Relaxed surfaces of Gd5Ni2Bi (I4/mcm)

Miller indices refer to the conventional cell with roughly a = 7.9 Å, c = 13.4 Å. A slab's termination, or an adsorbate's site, needn't be the most stable one. Unless it was free, the lattice is the bulk crystal's, which may come from another functional.

A (001) slab (4 Bi, 20 Gd and 8 Ni atoms, net moment 157.9 μB), relaxed in r2SCAN with the first 16 atoms held:
32
Lattice="7.7333 0 0 0 7.7333 0 0 0 27.6295" pbc="T T F"
Bi 0 0 6.641
Bi 3.867 3.867 6.641
Gd 5.188 1.321 8.07
Gd 1.321 2.545 8.07
Gd 6.412 5.188 8.07
Gd 2.545 6.412 8.07
Gd 0 0 9.916
Ni 2.909 0.957 9.916
Ni 6.776 2.909 9.916
Gd 3.867 3.867 9.916
Ni 0.957 4.824 9.916
Ni 4.824 6.776 9.916
Gd 5.101 1.234 11.737
Gd 1.234 2.633 11.737
Gd 6.499 5.101 11.737
Gd 2.633 6.499 11.737
Bi 0 0 13.409
Bi 3.867 3.867 13.409
Gd 2.633 1.234 15.041
Gd 6.499 2.633 15.041
Gd 1.234 5.101 15.041
Gd 5.101 6.499 15.041
Gd 0 0 16.891
Gd 3.867 3.867 16.891
Ni 4.817 0.95 16.994
Ni 0.95 2.917 16.994
Ni 6.783 4.817 16.994
Ni 2.917 6.783 16.994
Gd 2.57 1.297 18.603
Gd 6.436 2.57 18.603
Gd 1.297 5.164 18.603
Gd 5.164 6.436 18.603

A (001) slab (4 Bi, 20 Gd and 8 Ni atoms, net moment 157.9 μB), relaxed in r2SCAN with the first 16 atoms held:
32
Lattice="7.7333 0 0 0 7.7333 0 0 0 27.6295" pbc="T T F"
Gd 2.569 1.297 6.523
Gd 6.436 2.569 6.523
Gd 1.297 5.164 6.523
Gd 5.164 6.436 6.523
Ni 4.817 0.951 8.133
Ni 0.951 2.916 8.133
Ni 6.783 4.817 8.133
Ni 2.916 6.783 8.133
Gd 0 0 8.238
Gd 3.867 3.867 8.238
Gd 2.633 1.234 10.082
Gd 6.499 2.633 10.082
Gd 1.234 5.101 10.082
Gd 5.101 6.499 10.082
Bi 0 0 11.737
Bi 3.867 3.867 11.737
Gd 5.094 1.228 13.392
Gd 1.228 2.639 13.392
Gd 6.506 5.094 13.392
Gd 2.639 6.506 13.392
Ni 2.922 0.945 15.225
Ni 6.788 2.922 15.225
Ni 0.945 4.812 15.225
Ni 4.812 6.788 15.225
Gd 0 0 15.252
Gd 3.867 3.867 15.252
Gd 5.186 1.32 17.076
Gd 1.32 2.547 17.076
Gd 6.414 5.186 17.076
Gd 2.547 6.414 17.076
Bi 0 0 18.514
Bi 3.867 3.867 18.514

A (001) slab with O added as an adsorbate (4 Bi, 20 Gd, 8 Ni and 1 O atoms, net moment 156.7 μB), relaxed in r2SCAN with the first 16 atoms held:
33
Lattice="7.7333 0 0 0 7.7333 0 0 0 27.6295" pbc="T T F"
Bi 0 0 6.641
Bi 3.867 3.867 6.641
Gd 5.188 1.321 8.07
Gd 1.321 2.545 8.07
Gd 6.412 5.188 8.07
Gd 2.545 6.412 8.07
Gd 0 0 9.916
Ni 2.909 0.957 9.916
Ni 6.776 2.909 9.916
Gd 3.867 3.867 9.916
Ni 0.957 4.824 9.916
Ni 4.824 6.776 9.916
Gd 5.101 1.234 11.737
Gd 1.234 2.633 11.737
Gd 6.499 5.101 11.737
Gd 2.633 6.499 11.737
Bi 7.713 0.004 13.418
Bi 3.874 3.847 13.398
Gd 6.532 2.677 15.041
Gd 5.04 6.462 15.048
Gd 2.611 1.234 15.057
Gd 1.295 5.117 15.06
Ni 0.964 3.065 16.865
Ni 2.853 6.823 16.937
Gd 7.626 7.687 16.864
Ni 4.798 0.969 16.976
Gd 3.913 3.755 16.951
Ni 6.748 4.86 17.007
Gd 1.303 5.157 18.573
Gd 4.989 6.468 18.588
Gd 2.327 1.277 18.701
Gd 6.533 2.442 18.72
O 0.188 0.748 18.919

A (001) slab with O added as an adsorbate (4 Bi, 20 Gd, 8 Ni and 1 O atoms, net moment 156.7 μB), relaxed in r2SCAN with the first 16 atoms held:
33
Lattice="7.7333 0 0 0 7.7333 0 0 0 27.6295" pbc="T T F"
Bi 0 0 6.641
Bi 3.867 3.867 6.641
Gd 5.188 1.321 8.07
Gd 1.321 2.545 8.07
Gd 6.412 5.188 8.07
Gd 2.545 6.412 8.07
Gd 0 0 9.916
Ni 2.909 0.957 9.916
Ni 6.776 2.909 9.916
Gd 3.867 3.867 9.916
Ni 0.957 4.824 9.916
Ni 4.824 6.776 9.916
Gd 5.101 1.234 11.737
Gd 1.234 2.633 11.737
Gd 6.499 5.101 11.737
Gd 2.633 6.499 11.737
Bi 7.729 0.01 13.407
Bi 3.857 3.871 13.407
Gd 2.721 1.146 14.998
Gd 6.461 2.642 15.081
Gd 1.224 5.139 15.081
Gd 5.171 6.429 15.152
Ni 6.851 4.749 16.812
Gd 0.071 0.147 16.875
Ni 4.849 0.916 16.937
Gd 3.72 3.795 16.875
Ni 2.95 6.751 16.937
Ni 1.003 2.864 16.994
Gd 2.725 1.141 18.609
Gd 5.398 6.202 18.712
Gd 6.444 2.693 18.759
Gd 1.174 5.156 18.759
O 6.881 4.719 19.499

A (001) slab with O added as an adsorbate (4 Bi, 20 Gd, 8 Ni and 1 O atoms, net moment 156.3 μB), relaxed in r2SCAN with the first 16 atoms held:
33
Lattice="7.7333 0 0 0 7.7333 0 0 0 27.6295" pbc="T T F"
Bi 0 0 6.641
Bi 3.867 3.867 6.641
Gd 5.188 1.321 8.07
Gd 1.321 2.545 8.07
Gd 6.412 5.188 8.07
Gd 2.545 6.412 8.07
Gd 0 0 9.916
Ni 2.909 0.957 9.916
Ni 6.776 2.909 9.916
Gd 3.867 3.867 9.916
Ni 0.957 4.824 9.916
Ni 4.824 6.776 9.916
Gd 5.101 1.234 11.737
Gd 1.234 2.633 11.737
Gd 6.499 5.101 11.737
Gd 2.633 6.499 11.737
Bi 0 0 13.359
Bi 3.867 3.867 13.353
Gd 2.723 1.324 15.122
Gd 6.409 2.723 15.122
Gd 1.324 5.01 15.122
Gd 5.01 6.409 15.122
Gd 0 0 16.547
Ni 4.806 0.978 16.997
Ni 0.978 2.928 16.997
Ni 6.756 4.806 16.997
Ni 2.928 6.756 16.997
Gd 3.867 3.867 17.289
Gd 2.291 1.075 18.658
Gd 6.659 2.291 18.658
Gd 1.075 5.442 18.658
Gd 5.442 6.659 18.658
O 0 0 18.868
